Relaxed crystal structures

K2Cr2O7 (C2/c), relaxed in r2SCAN:
{"group": "C2/c", "cell": {"a": 12.976, "b": 7.369, "c": 7.426, "beta": 91.89}, "sites": [["K", "8f", 0.146, 0.1447, 0.3624], ["Cr", "8f", 0.1033, 0.3264, 0.8684], ["O", "4e", 0, 0.5664, 0.25], ["O", "8f", 0.059, 0.1952, 0.022], ["O", "8f", 0.165, 0.2034, 0.7285], ["O", "8f", 0.1774, 0.5203, 0.4541]]}

Na2Cr2O7 (P-1), relaxed in r2SCAN:
{"group": "P-1", "cell": {"a": 6.95, "b": 6.969, "c": 7.322, "alpha": 62.74, "beta": 85.12, "gamma": 82.86}, "sites": [["Na", "2i", 0.128, 0.2312, 0.3317], ["Na", "2i", 0.3404, 0.3855, 0.7456], ["Cr", "2i", 0.156, 0.7489, 0.2434], ["Cr", "2i", 0.3666, 0.8709, 0.8033], ["O", "2i", 0.0021, 0.3905, 0.7779], ["O", "2i", 0.0618, 0.8926, 0.3542], ["O", "2i", 0.2457, 0.7144, 0.7612], ["O", "2i", 0.3325, 0.5828, 0.3727], ["O", "2i", 0.2468, 0.9244, 0.0008], ["O", "2i", 0.3714, 0.1049, 0.6076], ["O", "2i", 0.4176, 0.2416, 0.1229]]}
